Relaxed crystal structures

Sr2BiScO6 (P21/c), relaxed in r2SCAN:
{"group": "P2_1/c", "cell": {"a": 5.785, "b": 5.827, "c": 10.029, "beta": 125.2}, "sites": [["Sr", "4e", 0.2574, 0.0331, 0.7502], ["Bi", "2a", 0, 0, 0], ["Sc", "2d", 0.5, 0, 0.5], ["O", "4e", 0.1755, 0.0186, 0.2499], ["O", "4e", 0.252, 0.714, 0.0393], ["O", "4e", 0.3254, 0.2139, 0.0393]]}

CoSc(BO3)2 (R-3), relaxed in r2SCAN:
{"group": "R-3", "cell": {"a": 4.592, "c": 14.612}, "sites": [["Sc", "3a", 0, 0, 0], ["Co", "3b", 0, 0, 0.5], ["B", "6c", 0, 0, 0.2403], ["O", "18f", 0.2894, -0.0193, 0.244]]}

ScRh(BO3)2 (R-3), relaxed in r2SCAN:
{"group": "R-3", "cell": {"a": 4.707, "c": 14.916}, "sites": [["Sc", "3a", 0, 0, 0], ["Rh", "3b", 0, 0, 0.5], ["B", "6c", 0, 0, 0.2446], ["O", "18f", 0.2901, -0.0041, 0.2473]]}

ScIr(BO3)2 (R-3), relaxed in r2SCAN:
{"group": "R-3", "cell": {"a": 4.731, "c": 14.921}, "sites": [["Sc", "3a", 0, 0, 0], ["Ir", "3b", 0, 0, 0.5], ["B", "6c", 0, 0, 0.2454], ["O", "18f", 0.2895, -0.0026, 0.2477]]}

ScGaRh2O6 (R3), relaxed in r2SCAN:
{"group": "R3", "cell": {"a": 5.194, "c": 13.699}, "sites": [["Ga", "3a", 0, 0, 0.148], ["Rh", "3a", 0, 0, 0.3528], ["Rh", "3a", 0, 0, 0.6654], ["Sc", "3a", 0, 0, 0.868], ["O", "9b", 0.2865, -0.0154, 0.2578], ["O", "9b", 0.6848, -0.0103, 0.7589]]}

ScGa2RhO6 (P-3m1), relaxed in r2SCAN:
{"group": "P-3m1", "cell": {"a": 3.231, "c": 11.874}, "sites": [["Rh", "1a", 0, 0, 0], ["Sc", "1b", 0, 0, 0.5], ["Ga", "2d", "1/3", "2/3", 0.2486], ["O", "2d", "1/3", "2/3", 0.0797], ["O", "2d", "1/3", "2/3", 0.4145], ["O", "2c", 0, 0, 0.2497]]}

ScGa2RhO6 (R-3m), relaxed in r2SCAN:
{"group": "R-3m", "cell": {"a": 3.211, "c": 36.186}, "sites": [["Rh", "3a", 0, 0, 0], ["Sc", "3b", 0, 0, 0.5], ["Ga", "6c", 0, 0, 0.2513], ["O", "6c", 0, 0, 0.3069], ["O", "6c", 0, 0, 0.1956], ["O", "6c", 0, 0, 0.0819]]}

ScGa2RhO6 (P21/m), relaxed in r2SCAN:
{"group": "P2_1/m", "cell": {"a": 12.58, "b": 3.143, "c": 5.89, "beta": 102.17}, "sites": [["Ga", "2e", 0.8456, 0.75, 0.8114], ["Ga", "2e", 0.3333, 0.25, 0.7859], ["Rh", "2e", 0.0892, 0.75, 0.668], ["Sc", "2e", 0.5956, 0.25, 0.6924], ["O", "2e", 0.9183, 0.75, 0.1169], ["O", "2e", 0.4063, 0.25, 0.0898], ["O", "2e", 0.9232, 0.75, 0.5686], ["O", "2e", 0.4202, 0.25, 0.5671], ["O", "2e", 0.2334, 0.75, 0.2421], ["O", "2e", 0.7452, 0.25, 0.2581]]}

ScGa2RhO6 (Cm), relaxed in r2SCAN:
{"group": "Cm", "cell": {"a": 12.579, "b": 3.148, "c": 5.896, "beta": 103.31}, "sites": [["Rh", "2a", 0.342, 0, 0.675], ["Sc", "2a", 0.6581, 0, 0.3232], ["Ga", "2a", 0.0883, 0, 0.8013], ["Ga", "2a", 0.9099, 0, 0.2001], ["O", "2a", 0.1631, 0, 0.1062], ["O", "2a", 0.8377, 0, 0.8909], ["O", "2a", 0.1721, 0, 0.579], ["O", "2a", 0.8328, 0, 0.438], ["O", "2a", 0.4885, 0, 0.2515], ["O", "2a", 0.5087, 0, 0.7522]]}

ScGa2RhO6 (P-1), relaxed in r2SCAN:
{"group": "P-1", "cell": {"a": 6.49, "b": 6.211, "c": 5.947, "alpha": 89.96, "beta": 102.3, "gamma": 76.72}, "sites": [["Rh", "2i", 0.6837, 0.8284, 0.673], ["Sc", "2i", 0.6832, 0.3276, 0.6894], ["Ga", "2i", 0.1827, 0.9594, 0.7989], ["Ga", "2i", 0.174, 0.4529, 0.7944], ["O", "2i", 0.3245, 0.9263, 0.1008], ["O", "2i", 0.3217, 0.414, 0.0973], ["O", "2i", 0.3504, 0.9159, 0.5742], ["O", "2i", 0.3385, 0.4169, 0.5694], ["O", "2i", 0.9844, 0.7576, 0.2614], ["O", "2i", 0.9802, 0.2537, 0.2448]]}
